Relaxed structures: Ti5Si3 on Si(001), with segregated La

The contact is strained to fit the semiconductor's face, in one or more orientations, and the learned potential PET-MAD chose the terminations. DFT then relaxed each cell, with the semiconductor's middle held.

A periodic cell with two interfaces (La4Si169Ti67), relaxed in r2SCAN:
240
Lattice="7.6929 0 0 0 15.3857 0 -0.5252 0.332 36.0816" pbc="T T T"
Si 0 1.923 0.68
Si 3.846 1.923 0.68
Si 0 5.77 0.68
Si 3.846 5.77 0.68
Si 0 9.616 0.68
Si 3.846 9.616 0.68
Si 0 13.462 0.68
Si 3.846 13.462 0.68
Si 1.923 1.923 2.04
Si 5.77 1.923 2.04
Si 1.923 5.77 2.04
Si 5.77 5.77 2.04
Si 1.923 9.616 2.04
Si 5.77 9.616 2.04
Si 1.923 13.462 2.04
Si 5.77 13.462 2.04
Si 1.923 3.846 3.4
Si 5.77 3.846 3.4
Si 1.923 7.693 3.4
Si 5.77 7.693 3.4
Si 1.923 11.539 3.4
Si 5.77 11.539 3.4
Si 1.923 15.386 3.4
Si 5.77 15.386 3.4
Si 0 3.846 4.76
Si 3.846 3.846 4.76
Si 0 7.693 4.76
Si 3.846 7.693 4.76
Si 0 11.539 4.76
Si 3.846 11.539 4.76
Si 0 15.386 4.76
Si 3.846 15.386 4.76
Si 0.023 1.913 6.035
Si 3.839 1.951 6.069
Si 3.841 9.614 6.123
Si 0.021 13.459 6.117
Si 3.905 13.474 6.085
Si -0.015 5.725 6.184
Si 3.822 5.704 6.233
Si 0.038 9.635 6.163
Si 5.824 2.239 7.308
Si 1.885 1.931 7.408
Si 5.826 4.725 7.391
Si 1.988 13.443 7.421
Si 5.766 9.665 7.46
Si 5.805 13.588 7.489
Si 1.972 9.578 7.611
Si 1.847 5.754 7.698
Si 5.464 11.578 8.747
Si 2.11 15.312 8.761
Si 5.82 0.107 8.914
Si 1.967 11.609 8.909
Si 1.326 3.759 8.985
La 5.199 7.128 8.958
Si 1.884 7.72 9.186
La 3.954 2.296 9.521
Si 0.197 0.769 9.731
Ti 4.087 13.515 9.791
Si 6.785 4.216 9.875
Si 7.391 9.022 9.876
Si 7.454 11.669 9.877
Si 3.197 9.152 11.023
Si 3.077 6.573 11.085
Si 3.075 11.555 11.071
Si 2.822 15.001 11.197
Si 2.899 4.197 11.286
Ti 5.297 0.156 11.643
Ti 0.939 2.689 11.601
Ti 5.233 10.486 11.627
Si 6.164 13.106 11.608
Si 6.047 2.739 11.709
Si 0.113 5.33 11.748
Ti 5.129 5.318 11.745
Ti 1.09 7.908 11.719
Si 6.158 7.917 11.722
Ti 1.125 12.998 11.652
Si 0.231 10.369 11.807
Si 0.261 0.109 11.897
Ti 4.011 13.054 13.087
Ti 4.03 7.904 13.194
Ti 4.022 2.836 13.261
Ti 2.136 5.399 13.325
Ti 2.226 10.439 13.28
Ti 2.178 0.262 13.452
Ti 6.958 1.478 13.838
Ti 6.912 4.045 13.819
Ti 6.955 6.61 13.807
Ti 6.936 9.181 13.828
Ti 6.953 11.75 13.782
Ti 6.95 14.278 13.816
Si 4.651 0.199 14.167
Si 1.565 2.817 14.166
Si 4.631 5.366 14.236
Si 1.569 7.915 14.235
Si 4.657 10.482 14.173
Si 1.591 13.007 14.179
Si 5.412 7.87 15.536
Si 0.78 10.459 15.545
Si 5.4 12.999 15.499
Si 0.742 0.18 15.607
Si 5.413 2.767 15.556
Si 0.753 5.325 15.569
Ti 3.096 1.484 15.909
Ti 3.095 4.053 15.917
Ti 3.087 6.615 15.932
Ti 3.118 9.182 15.907
Ti 3.107 11.732 15.896
Ti 3.103 14.305 15.905
Ti 6.002 0.19 16.492
Ti 0.175 2.762 16.476
Ti 6.015 5.326 16.515
Ti 0.165 7.896 16.506
Ti 6.022 10.448 16.487
Ti 0.167 13.013 16.465
Si 3.945 0.191 18.045
Ti 1.249 5.329 18.049
Si 3.96 10.445 18.048
Ti 1.26 10.456 18.046
Si 2.235 13.005 18.036
Ti 4.938 13.009 18.021
Ti 1.251 0.189 18.061
Si 2.225 2.766 18.053
Ti 4.928 2.754 18.056
Si 3.947 5.323 18.065
Si 2.23 7.903 18.058
Ti 4.935 7.883 18.056
Ti 6.01 0.186 19.594
Ti 0.143 2.757 19.599
Ti 6.001 5.327 19.635
Ti 0.149 7.885 19.617
Ti 6.022 10.431 19.621
Ti 0.171 13.003 19.594
Ti 3.082 1.472 20.18
Ti 3.097 4.045 20.208
Ti 3.083 6.608 20.198
Ti 3.111 9.17 20.196
Ti 3.114 11.72 20.188
Ti 3.086 14.286 20.172
Si 0.745 0.201 20.531
Si 0.765 5.303 20.53
Si 5.422 13.023 20.523
Si 5.398 2.734 20.561
Si 5.385 7.868 20.583
Si 0.796 10.445 20.555
Si 1.536 2.751 21.874
Si 4.622 5.347 21.938
Si 1.578 7.928 21.908
Si 4.634 10.422 21.934
Si 1.569 12.985 21.871
Si 4.62 15.569 21.885
Ti 6.93 4.029 22.244
Ti 6.967 6.601 22.242
Ti 6.951 9.154 22.239
Ti 6.943 11.733 22.231
Ti 6.919 1.458 22.312
Ti 6.928 14.29 22.271
Ti 2.115 15.547 22.744
Ti 2.163 5.428 22.815
Ti 4.059 12.972 22.819
Ti 3.995 2.772 22.854
Ti 2.223 10.427 22.928
Ti 3.951 7.894 23.033
Si 0.134 5.207 24.28
Si 6.1 7.883 24.309
Si 0.143 10.519 24.258
Ti 1.015 2.7 24.419
Si 6.058 2.876 24.371
Ti 1.06 7.906 24.412
Ti 1.078 13.002 24.386
Si 6.14 12.982 24.389
Si 0.144 15.461 24.376
Ti 5.163 15.543 24.436
Ti 5.159 5.363 24.504
Ti 5.223 10.424 24.481
Si 2.99 1.306 24.789
Si 2.923 4.17 24.842
Si 3.119 14.319 24.779
Si 3.19 11.786 25.054
Si 3.047 6.54 25.32
Si 3.04 9.339 25.355
Si 6.927 1.487 26.06
Si 7.103 6.455 26.113
Si 7.113 9.409 26.164
Si 2.203 13.314 26.843
La 4.166 2.683 26.966
Si 1.203 2.12 27.128
Si 4.987 9.892 27.11
Si 4.406 13.904 27.059
Si 5.043 6.064 27.166
Si 1.494 6.158 27.19
Si 1.496 9.752 27.238
La 7.139 13.89 27.245
Si 5.125 11.88 28.442
Si 1.422 4.131 28.471
Si 5.175 8.002 28.506
Si 1.497 15.606 28.518
Si 5.165 0.362 28.613
Si 1.444 11.735 28.554
Si 1.438 7.948 28.69
Si 5.386 4.39 28.82
Si 7.182 0.317 29.93
Si 7.121 8.012 29.926
Si 7.113 11.858 29.88
Si 3.311 0.33 29.997
Si -0.373 4.207 30.01
Si 3.345 4.19 29.956
Si 3.353 8.014 29.998
Si 3.324 11.864 29.958
Si 3.321 2.255 31.322
Si 7.168 2.255 31.322
Si 3.321 6.102 31.322
Si 7.168 6.102 31.322
Si 3.321 9.948 31.322
Si 7.168 9.948 31.322
Si 3.321 13.794 31.322
Si 7.168 13.794 31.322
Si 1.398 2.255 32.682
Si 5.245 2.255 32.682
Si 1.398 6.102 32.682
Si 5.245 6.102 32.682
Si 1.398 9.948 32.682
Si 5.245 9.948 32.682
Si 1.398 13.794 32.682
Si 5.245 13.794 32.682
Si 1.398 0.332 34.042
Si 5.245 0.332 34.042
Si 1.398 4.178 34.042
Si 5.245 4.178 34.042
Si 1.398 8.025 34.042
Si 5.245 8.025 34.042
Si 1.398 11.871 34.042
Si 5.245 11.871 34.042
Si 3.321 0.332 35.402
Si 7.168 0.332 35.402
Si 3.321 4.178 35.402
Si 7.168 4.178 35.402
Si 3.321 8.025 35.402
Si 7.168 8.025 35.402
Si 3.321 11.871 35.402
Si 7.168 11.871 35.402
